Relaxed structures: Cmcm Nb2B3(010) on Fm-3m PbSe(110)

8 cells of Nb2B3(010) on 3 of PbSe(110), with [001] along [001]; the film is strained by −1.3% and −1.6% in the plane and +0.9% along its normal. The learned potential PET-MAD placed the film on the substrate, for up to three pairs of terminations. DFT then relaxed up to 6 Å on each side of the interface, with the rest of the substrate held and the rest of the film rigid, and the same atoms of each slab alone.

The interface (96 B, 64 Nb, 33 Pb and 33 Se atoms), relaxed in r2SCAN+rVV10:
226
Lattice="0 6.145 0 -13.0356 0 0 0 0 56" pbc="T T F"
Pb -13.034 0.197 7.104
Pb -8.689 0.197 7.104
Pb -4.343 0.197 7.104
Se -8.694 2.986 7.067
Se -4.348 2.986 7.067
Se -0.003 2.986 7.067
Pb -10.866 3.083 9.01
Pb -6.52 3.083 9.01
Pb -2.175 3.083 9.01
Se -10.861 6.138 9.034
Se -6.516 6.138 9.034
Se -2.171 6.138 9.034
Pb -13.034 0.026 11.418
Pb -8.689 0.026 11.418
Pb -4.344 0.026 11.418
Se -13.034 3.039 11.419
Se -8.688 3.039 11.419
Se -4.343 3.039 11.419
Se -10.863 0 13.5
Se -6.518 0 13.5
Se -2.173 0 13.5
Pb -10.863 3.072 13.5
Pb -6.518 3.072 13.5
Pb -2.173 3.072 13.5
Pb -8.69 0 15.673
Pb -4.345 0 15.673
Pb 0 0 15.673
Se -8.69 3.072 15.673
Se -4.345 3.072 15.673
Se 0 3.072 15.673
Se -10.863 0 17.845
Se -6.518 0 17.845
Se -2.173 0 17.845
Pb -10.863 3.072 17.845
Pb -6.518 3.072 17.845
Pb -2.173 3.072 17.845
Pb -8.69 0 20.018
Pb -4.345 0 20.018
Pb 0 0 20.018
Se -8.69 3.072 20.018
Se -4.345 3.072 20.018
Se 0 3.072 20.018
Se -10.863 0 22.19
Se -6.518 0 22.19
Se -2.173 0 22.19
Pb -10.863 3.072 22.19
Pb -6.518 3.072 22.19
Pb -2.173 3.072 22.19
Pb -8.725 0.027 24.379
Pb -0.119 0.009 24.431
Se -0.023 3.135 24.425
Se -8.662 3.15 24.481
Pb -4.301 6.038 24.532
Se -4.333 3.006 24.688
Se -10.932 0.276 26.304
Pb -10.848 3.079 26.348
Se -6.548 6.064 26.508
Se -2.182 6.142 26.536
Pb -2.103 2.855 26.631
Pb -6.228 2.71 26.93
Pb -9.517 5.339 28.743
Pb -0.03 5.319 28.795
Se -3.982 2.308 29.078
Pb -6.174 5.418 29.255
Se -12.941 2.304 29.402
Se -9.305 2.292 29.41
Nb -11.096 0.797 31.182
Nb -7.904 0.756 31.234
Nb -4.601 0.774 31.179
Nb -1.337 0.763 31.216
Nb -11.104 3.726 31.172
Nb -7.897 3.785 31.235
Nb -4.603 3.789 31.18
Nb -1.342 3.774 31.226
B -6.249 2.276 31.987
B -2.963 2.275 32.044
B -12.737 5.341 31.974
B -9.511 5.341 31.991
B -6.245 5.346 32.046
B -2.979 5.348 31.956
B -12.734 2.268 32.116
B -9.516 2.269 32.132
B -12.755 0.72 32.902
B -9.502 0.722 32.934
B -6.239 0.743 32.898
B -2.985 0.73 32.906
B -12.756 3.819 32.905
B -9.5 3.818 32.93
B -6.238 3.806 32.904
B -2.991 3.819 32.905
Nb -4.617 2.274 33.839
Nb -11.134 5.344 33.83
Nb -4.601 5.349 33.85
Nb -1.362 5.347 33.833
Nb -11.137 2.271 33.879
Nb -7.86 2.273 33.871
Nb -1.344 2.272 33.857
Nb -7.876 5.347 33.853
B -12.761 0.731 34.761
B -9.504 0.732 34.768
B -6.238 0.738 34.758
B -2.981 0.737 34.755
B -12.761 3.813 34.76
B -9.502 3.813 34.767
B -6.237 3.809 34.759
B -2.982 3.81 34.756
B -12.765 2.272 35.66
B -9.495 2.272 35.661
B -6.235 2.273 35.659
B -2.985 2.273 35.654
B -12.761 5.346 35.654
B -9.504 5.345 35.659
B -6.24 5.346 35.652
B -2.981 5.346 35.656
Nb -11.129 0.737 36.558
Nb -7.87 0.737 36.558
Nb -4.612 0.737 36.558
Nb -1.353 0.737 36.558
Nb -11.129 3.809 36.558
Nb -7.87 3.809 36.558
Nb -4.612 3.809 36.558
Nb -1.353 3.809 36.558
B -12.76 2.272 37.477
B -9.501 2.272 37.477
B -6.242 2.272 37.477
B -2.983 2.272 37.477
B -12.76 5.345 37.477
B -9.501 5.345 37.477
B -6.242 5.345 37.477
B -2.983 5.345 37.477
B -12.761 0.736 38.441
B -9.502 0.736 38.441
B -6.244 0.736 38.441
B -2.985 0.736 38.441
B -12.761 3.808 38.441
B -9.502 3.808 38.441
B -6.244 3.808 38.441
B -2.985 3.808 38.441
Nb -11.132 2.272 39.181
Nb -7.873 2.272 39.181
Nb -4.614 2.272 39.181
Nb -1.355 2.272 39.181
Nb -11.132 5.345 39.181
Nb -7.873 5.345 39.181
Nb -4.614 5.345 39.181
Nb -1.355 5.345 39.181
Nb -12.762 0.736 41.047
Nb -9.503 0.736 41.047
Nb -6.244 0.736 41.047
Nb -2.985 0.736 41.047
Nb -12.762 3.808 41.047
Nb -9.503 3.808 41.047
Nb -6.244 3.808 41.047
Nb -2.985 3.808 41.047
B -11.132 2.271 41.786
B -7.873 2.271 41.786
B -4.614 2.271 41.786
B -1.355 2.271 41.786
B -11.132 5.344 41.786
B -7.873 5.344 41.786
B -4.614 5.344 41.786
B -1.355 5.344 41.786
B -11.131 0.736 42.749
B -7.872 0.736 42.749
B -4.613 0.736 42.749
B -1.354 0.736 42.749
B -11.131 3.809 42.749
B -7.872 3.809 42.749
B -4.613 3.809 42.749
B -1.354 3.809 42.749
Nb -12.759 2.273 43.669
Nb -9.5 2.273 43.669
Nb -6.241 2.273 43.669
Nb -2.982 2.273 43.669
Nb -12.759 5.345 43.669
Nb -9.5 5.345 43.669
Nb -6.241 5.345 43.669
Nb -2.982 5.345 43.669
B -11.13 0.734 44.549
B -7.871 0.734 44.549
B -4.612 0.734 44.549
B -1.354 0.734 44.549
B -11.13 3.807 44.549
B -7.871 3.807 44.549
B -4.612 3.807 44.549
B -1.354 3.807 44.549
B -11.13 2.271 45.452
B -7.871 2.271 45.452
B -4.612 2.271 45.452
B -1.353 2.271 45.452
B -11.13 5.344 45.452
B -7.871 5.344 45.452
B -4.612 5.344 45.452
B -1.353 5.344 45.452
Nb -12.759 0.735 46.339
Nb -9.5 0.735 46.339
Nb -6.241 0.735 46.339
Nb -2.982 0.735 46.339
Nb -12.759 3.807 46.339
Nb -9.5 3.807 46.339
Nb -6.241 3.807 46.339
Nb -2.982 3.807 46.339
B -11.13 2.271 47.264
B -7.871 2.271 47.264
B -4.612 2.271 47.264
B -1.353 2.271 47.264
B -11.13 5.343 47.264
B -7.871 5.343 47.264
B -4.612 5.343 47.264
B -1.353 5.343 47.264
B -11.131 0.733 48.204
B -7.873 0.733 48.204
B -4.614 0.733 48.204
B -1.355 0.733 48.204
B -11.131 3.805 48.204
B -7.873 3.805 48.204
B -4.614 3.805 48.204
B -1.355 3.805 48.204
Nb -12.76 2.27 48.922
Nb -9.501 2.27 48.922
Nb -6.242 2.27 48.922
Nb -2.983 2.27 48.922
Nb -12.76 5.343 48.922
Nb -9.501 5.343 48.922
Nb -6.242 5.343 48.922
Nb -2.983 5.343 48.922

The strained slab of Cmcm Nb2B3(010) alone (96 B and 64 Nb atoms), relaxed in r2SCAN+rVV10:
160
Lattice="0 6.145 0 -13.0356 0 0 0 0 30.72" pbc="T T F"
Nb -11.135 0.747 6.519
Nb -7.877 0.747 6.519
Nb -4.618 0.747 6.519
Nb -1.359 0.747 6.519
Nb -11.135 3.819 6.519
Nb -7.877 3.819 6.519
Nb -4.618 3.819 6.52
Nb -1.359 3.819 6.519
B -12.765 2.283 7.224
B -9.506 2.283 7.225
B -6.247 2.283 7.224
B -2.989 2.283 7.225
B -12.765 5.356 7.224
B -9.506 5.356 7.225
B -6.247 5.355 7.224
B -2.989 5.355 7.225
B -12.765 0.747 8.138
B -9.506 0.747 8.139
B -6.247 0.747 8.138
B -2.989 0.747 8.139
B -12.765 3.819 8.138
B -9.506 3.819 8.139
B -6.247 3.819 8.138
B -2.989 3.819 8.139
Nb -11.136 2.283 9.097
Nb -7.877 2.283 9.097
Nb -4.618 2.283 9.097
Nb -1.359 2.283 9.097
Nb -11.136 5.356 9.097
Nb -7.877 5.356 9.097
Nb -4.618 5.356 9.097
Nb -1.359 5.356 9.097
B -12.765 0.747 10.003
B -9.506 0.747 10.004
B -6.247 0.747 10.003
B -2.989 0.747 10.004
B -12.765 3.819 10.003
B -9.506 3.819 10.004
B -6.247 3.819 10.003
B -2.989 3.819 10.004
B -12.765 2.283 10.896
B -9.506 2.283 10.896
B -6.247 2.283 10.896
B -2.989 2.283 10.896
B -12.765 5.355 10.896
B -9.506 5.355 10.896
B -6.247 5.355 10.896
B -2.989 5.355 10.896
Nb -11.136 0.747 11.804
Nb -7.877 0.747 11.804
Nb -4.618 0.747 11.804
Nb -1.359 0.747 11.804
Nb -11.136 3.819 11.804
Nb -7.877 3.819 11.804
Nb -4.618 3.819 11.804
Nb -1.359 3.819 11.804
B -12.766 2.282 12.724
B -9.507 2.282 12.724
B -6.248 2.282 12.724
B -2.989 2.282 12.724
B -12.766 5.355 12.724
B -9.507 5.355 12.724
B -6.248 5.355 12.724
B -2.989 5.355 12.724
B -12.767 0.746 13.688
B -9.508 0.746 13.688
B -6.25 0.746 13.688
B -2.991 0.746 13.688
B -12.767 3.818 13.688
B -9.508 3.818 13.688
B -6.25 3.818 13.688
B -2.991 3.818 13.688
Nb -11.138 2.282 14.428
Nb -7.879 2.282 14.428
Nb -4.62 2.282 14.428
Nb -1.361 2.282 14.428
Nb -11.138 5.355 14.428
Nb -7.879 5.355 14.428
Nb -4.62 5.355 14.428
Nb -1.361 5.355 14.428
Nb -12.768 0.746 16.293
Nb -9.509 0.746 16.293
Nb -6.25 0.746 16.293
Nb -2.991 0.746 16.293
Nb -12.768 3.818 16.293
Nb -9.509 3.818 16.293
Nb -6.25 3.818 16.293
Nb -2.991 3.818 16.293
B -11.138 2.281 17.033
B -7.879 2.281 17.033
B -4.62 2.281 17.033
B -1.362 2.281 17.033
B -11.138 5.354 17.033
B -7.879 5.354 17.033
B -4.62 5.354 17.033
B -1.362 5.354 17.033
B -11.137 0.746 17.996
B -7.878 0.746 17.996
B -4.619 0.746 17.996
B -1.36 0.746 17.996
B -11.137 3.819 17.996
B -7.878 3.819 17.996
B -4.619 3.819 17.996
B -1.36 3.819 17.996
Nb -12.765 2.283 18.915
Nb -9.506 2.283 18.915
Nb -6.247 2.283 18.915
Nb -2.989 2.283 18.915
Nb -12.765 5.355 18.915
Nb -9.506 5.355 18.915
Nb -6.247 5.355 18.915
Nb -2.989 5.355 18.915
B -11.136 0.744 19.796
B -7.877 0.744 19.796
B -4.619 0.744 19.796
B -1.36 0.744 19.796
B -11.136 3.817 19.796
B -7.877 3.817 19.796
B -4.619 3.817 19.796
B -1.36 3.817 19.796
B -11.136 2.281 20.699
B -7.877 2.281 20.699
B -4.619 2.281 20.699
B -1.36 2.281 20.699
B -11.136 5.354 20.699
B -7.877 5.354 20.699
B -4.619 5.354 20.699
B -1.36 5.354 20.699
Nb -12.765 0.745 21.585
Nb -9.506 0.745 21.585
Nb -6.247 0.745 21.585
Nb -2.988 0.745 21.585
Nb -12.765 3.818 21.585
Nb -9.506 3.818 21.585
Nb -6.247 3.818 21.585
Nb -2.988 3.818 21.585
B -11.136 2.281 22.51
B -7.877 2.281 22.51
B -4.618 2.281 22.51
B -1.359 2.281 22.51
B -11.136 5.354 22.51
B -7.877 5.354 22.51
B -4.618 5.354 22.51
B -1.359 5.354 22.51
B -11.137 0.743 23.45
B -7.879 0.743 23.45
B -4.62 0.743 23.45
B -1.361 0.743 23.45
B -11.137 3.815 23.45
B -7.879 3.815 23.45
B -4.62 3.815 23.45
B -1.361 3.815 23.45
Nb -12.766 2.28 24.169
Nb -9.507 2.28 24.169
Nb -6.248 2.28 24.169
Nb -2.989 2.28 24.169
Nb -12.766 5.353 24.169
Nb -9.507 5.353 24.169
Nb -6.248 5.353 24.169
Nb -2.989 5.353 24.169
